Relaxed point defects in Ca2Ga2GeO7 (P21)

Each is one defect in a periodic cell, named by the atoms that it adds and removes. Nearby atoms may have rearranged, and its site needn't be the most stable one. Unless it was free, the lattice is the bulk crystal's, which may come from another functional.

Ge in place of one Ca atom (Ca15Ga16Ge9O56, charge +2), loosely relaxed in r2SCAN:
96
Lattice="0.096 -7.8786 -7.9035 -0.096 -7.8786 7.9035 -10.2696 0 -7.7809" pbc="T T T"
O -9.305 -7.794 -14.301
O -8.985 -9.905 -12.561
O -8.827 -7.747 -11.253
Ge -8.012 -9.352 -11.064
O -6.289 -9.341 -11.119
Ca -10.166 -3.878 -10.94
Ca -10.191 -12.13 -10.759
Ga -7.857 -6.64 -10.027
O -8.772 -10.361 -9.829
O -8.861 -5.321 -9.291
O -8.704 -13.13 -9.079
O -7.027 -7.72 -8.806
O -6.047 -11.563 -8.717
Ga -7.829 -11.532 -8.659
Ga -7.77 -3.936 -8.653
Ca -5.217 -9.297 -8.431
Ca -10.16 -5.453 -7.254
Ca -4.82 -5.278 -7.276
O -3.506 -11.256 -7.063
O -8.716 -11.019 -7.117
O -4.03 -7.637 -7.088
Ga -7.569 -7.672 -7.042
O -8.562 -3.79 -6.994
Ca -10.147 -12.978 -6.933
Ga -2.26 -7.779 -6.919
O -9.34 -7.675 -6.794
O -1.166 -9.303 -6.371
O -6.53 -9.066 -6.363
O -6.633 -1.433 -6.33
O -6.691 -6.285 -6.09
O -6.699 -14.37 -5.867
Ga -2.423 -10.6 -5.804
Ga -7.607 -10.427 -5.768
Ga -7.713 -2.776 -5.783
O -1.329 -6.93 -5.463
O -6.46 -11.759 -5.174
Ge 0.023 -8.468 -5.081
O -3.962 -5.482 -4.962
O -9.123 -12.932 -4.783
Ca -5.124 -7.815 -4.793
O -4.049 -13.401 -4.689
Ge -7.418 -13.204 -4.734
O -1.581 -11.755 -4.66
O -3.569 -9.62 -4.747
Ge -7.514 -5.525 -4.69
Ge -2.242 -5.538 -4.7
Ca -10.288 -7.893 -4.593
O -6.861 -3.874 -4.585
O -9.239 -5.628 -4.546
O -3.633 -2.172 -4.517
O -8.749 -9.862 -4.421
O -0.927 -9.055 -3.59
Ge -2.69 -9.152 -3.285
O -6.614 -6.189 -3.267
O -6.689 -13.662 -3.179
O -1.637 -5.394 -3.053
Ca -5.122 -11.817 -3.039
O -6.19 -9.436 -2.974
O -3.461 -7.591 -3.033
Ca -5.169 -4.056 -2.961
Ge -2.813 -1.596 -3.041
Ge -7.927 -9.373 -2.904
O -3.614 -0.032 -2.744
O -8.907 -7.906 -2.583
O -3.347 -10.24 -2.055
Ga -2.552 -14.528 -1.886
Ga -7.782 -6.615 -1.863
Ga -2.555 -6.505 -1.86
O -3.633 -2.585 -1.82
O -8.713 -10.445 -1.709
O -3.567 -13.076 -1.414
O -3.724 -5.32 -1.13
Ga -2.668 -11.535 -0.887
O -6.081 -11.69 -0.824
O -0.884 -11.584 -0.832
Ca -0.133 -1.442 -0.775
O -1.553 -7.522 -0.735
Ga -2.725 -3.801 -0.73
O -0.943 -3.666 -0.691
O -1.465 -15.208 -0.561
O -6.971 -7.605 -0.567
Ca -5.291 -9.379 -0.432
Ca -0.016 -9.389 -0.293
O -3.686 -11.066 0.595
Ga -2.462 -7.736 0.882
Ca -5.054 -5.255 0.857
O -4.25 -7.744 0.988
Ga -7.682 -7.804 1.098
O -1.501 -9.183 1.587
O -1.646 -6.34 1.851
Ga -2.622 -10.577 1.997
O -1.526 -12.04 2.395
Ca -5.197 -7.978 3.182
Ge -2.408 -5.509 3.221
O -1.5 -6.18 4.62
O -1.166 -9.529 4.87

Ge in place of one Ca atom (Ca15Ga16Ge9O56, charge +1, atomic moments summing to 0.8 μB), loosely relaxed in r2SCAN:
96
Lattice="0.096 -7.8786 -7.9035 -0.096 -7.8786 7.9035 -10.2696 0 -7.7809" pbc="T T T"
O -9.288 -8.015 -14.57
O -8.901 -9.887 -12.48
O -6.203 -9.439 -11.014
Ge -7.936 -9.349 -10.977
Ca -10.184 -3.911 -10.952
O -8.629 -7.742 -10.888
Ca -10.229 -12.017 -10.804
Ga -7.629 -6.586 -9.871
O -8.734 -10.378 -9.771
O -8.771 -5.303 -9.248
O -8.763 -13.15 -9.079
O -6.07 -11.626 -8.675
Ga -7.855 -11.59 -8.621
O -6.646 -7.461 -8.612
O -1.445 -7.45 -8.584
Ga -7.777 -3.864 -8.624
Ca -5.192 -9.356 -8.343
Ca -10.138 -5.451 -7.283
Ca -4.898 -5.353 -7.299
O -3.56 -11.249 -7.102
O -8.761 -11.063 -7.097
Ga -7.509 -7.669 -6.999
O -4.089 -7.705 -7.001
Ga -2.312 -7.734 -6.997
O -8.632 -3.677 -6.999
Ca -10.199 -12.981 -6.913
O -9.293 -7.689 -6.866
O -1.288 -9.28 -6.36
O -6.556 -9.113 -6.321
O -6.596 -1.43 -6.349
O -6.683 -6.307 -5.999
O -6.721 -14.43 -5.826
Ga -2.525 -10.591 -5.796
Ga -7.653 -10.467 -5.764
O -1.436 -6.631 -5.799
Ga -7.713 -2.737 -5.779
O -6.495 -11.781 -5.168
Ge 0.017 -8.521 -5.15
O -4.03 -5.403 -4.902
O -9.127 -12.992 -4.775
O -1.538 -11.772 -4.802
Ge -2.291 -5.437 -4.773
O -4.029 -13.374 -4.749
Ge -7.421 -13.244 -4.701
Ca -5.13 -7.839 -4.742
O -3.694 -9.813 -4.607
Ca -10.287 -7.883 -4.623
O -9.243 -5.594 -4.57
Ge -7.513 -5.501 -4.648
O -6.838 -3.862 -4.634
O -3.652 -2.132 -4.52
O -8.789 -9.884 -4.419
O -0.989 -9.309 -3.488
O -6.596 -13.619 -3.169
Ge -2.729 -9.258 -3.208
O -6.61 -6.119 -3.219
Ca -5.115 -11.756 -3.095
O -1.6 -5.489 -3.141
Ge -2.803 -1.568 -3.054
O -6.212 -9.421 -2.97
O -3.479 -7.667 -3.041
Ca -5.187 -3.983 -2.993
Ge -7.948 -9.368 -2.926
O -8.871 -7.87 -2.63
Ga -2.56 -14.506 -1.959
O -3.449 -10.251 -1.927
Ga -2.552 -6.517 -1.945
Ga -7.78 -6.596 -1.843
O -3.612 -2.547 -1.816
O -8.733 -10.414 -1.717
O -3.595 -13.107 -1.405
O -3.711 -5.328 -1.185
O -6.089 -11.653 -0.806
Ga -2.714 -11.574 -0.834
O -0.925 -11.589 -0.84
O -1.545 -7.481 -0.771
Ga -2.736 -3.81 -0.744
O -0.951 -3.714 -0.748
Ca -0.148 -1.473 -0.742
O -6.848 -7.488 -0.564
Ca -5.284 -9.386 -0.442
Ca -0.037 -9.368 -0.383
O -3.704 -11.15 0.667
Ga -2.457 -7.714 0.829
Ca -5.093 -5.331 0.785
Ga -7.665 -7.819 1.035
O -4.24 -7.747 0.972
O -1.501 -9.16 1.518
O -1.606 -6.376 1.83
Ga -2.63 -10.516 1.999
O -1.496 -11.873 2.534
Ca -5.197 -8.004 3.178
Ge -2.39 -5.503 3.159
O -1.491 -6.12 4.586
O -1.16 -9.511 4.838
O -3.698 -7.871 5.057

Ge in place of one Ga atom (Ca16Ga15Ge9O56, charge +1), relaxed in r2SCAN:
96
Lattice="0.096 -7.8786 -7.9035 -0.096 -7.8786 7.9035 -10.2696 0 -7.7809" pbc="T T T"
Ca -10.194 -7.884 -12.586
O -8.752 -9.857 -12.422
Ge -7.893 -9.365 -10.923
O -6.159 -9.389 -10.944
O -8.686 -7.786 -10.695
Ga -7.564 -6.61 -9.843
O -8.694 -10.371 -9.701
O -8.779 -13.134 -9.228
O -8.674 -5.269 -9.18
O -6.054 -11.639 -8.707
Ga -7.839 -11.644 -8.627
Ge -7.843 -3.798 -8.609
O -6.584 -7.387 -8.542
Ca -5.195 -9.37 -8.353
Ca -10.174 -13.265 -7.245
Ca -10.195 -5.468 -7.196
Ca -4.938 -5.438 -7.239
O -8.774 -11.29 -7.073
O -3.552 -11.306 -7.134
Ga -2.353 -7.713 -7.061
Ga -7.532 -7.719 -6.993
O -4.136 -7.714 -6.956
O -8.636 -3.532 -7.047
O -9.322 -15.577 -6.947
O -9.318 -7.72 -6.905
O -1.405 -9.207 -6.502
O -6.615 -9.208 -6.374
O -1.489 -6.442 -6
O -6.679 -14.329 -5.927
Ga -2.519 -10.508 -5.869
O -6.675 -6.432 -5.945
Ga -7.744 -10.516 -5.794
Ga -7.654 -2.623 -5.764
O -6.658 -11.747 -4.96
O -1.449 -11.75 -5.025
O -1.506 -3.868 -5.023
O -6.648 -3.882 -4.901
O -4.017 -13.315 -4.768
O -4.035 -5.493 -4.788
Ge -2.299 -5.44 -4.779
O -9.207 -13.329 -4.685
Ge -7.472 -13.307 -4.713
Ca -5.1 -7.887 -4.719
O -9.214 -5.492 -4.708
Ge -7.479 -5.444 -4.709
Ca -10.305 -7.919 -4.645
O -3.665 -9.891 -4.546
O -3.695 -2.012 -4.545
O -8.869 -9.935 -4.425
O -1.41 -5.92 -3.301
O -6.569 -13.782 -3.236
Ca -5.104 -11.816 -3.153
O -6.611 -5.981 -3.239
Ca -0.021 -3.914 -3.19
Ca 0.008 -11.835 -3.104
Ge -2.788 -9.371 -3.071
O -1.053 -9.403 -3.072
Ge -2.81 -1.49 -3.08
Ge -7.958 -9.383 -2.992
O -6.231 -9.424 -2.987
Ca -5.154 -3.972 -3.029
O -3.599 -7.807 -2.829
O -8.83 -7.868 -2.699
Ga -2.588 -14.428 -1.993
Ga -2.537 -6.561 -1.98
O -3.606 -10.374 -1.852
Ga -7.759 -6.569 -1.917
O -3.584 -2.482 -1.83
O -8.735 -10.419 -1.726
O -3.721 -13.137 -1.376
O -3.659 -5.249 -1.383
O -0.982 -11.645 -0.864
O -0.914 -3.76 -0.869
Ga -2.768 -11.654 -0.781
O -6.212 -11.647 -0.79
Ga -2.706 -3.766 -0.783
O -1.556 -15.222 -0.727
O -6.704 -7.348 -0.659
O -1.492 -7.318 -0.695
Ca -0.128 -9.352 -0.55
Ca -0.171 -1.365 -0.633
Ca -5.268 -9.259 -0.525
Ca -5.065 -5.382 0.607
O -3.709 -11.303 0.766
Ga -2.443 -7.711 0.841
Ga -7.633 -7.706 0.892
O -4.227 -7.683 0.912
O -6.685 -9.215 1.437
O -1.53 -9.219 1.421
O -1.587 -6.47 1.944
Ga -2.67 -10.511 2.027
Ge -2.376 -5.421 3.137
Ca -5.204 -7.893 3.166
O -1.516 -5.91 4.627
O -1.164 -9.418 4.822
O -3.698 -7.793 5.013
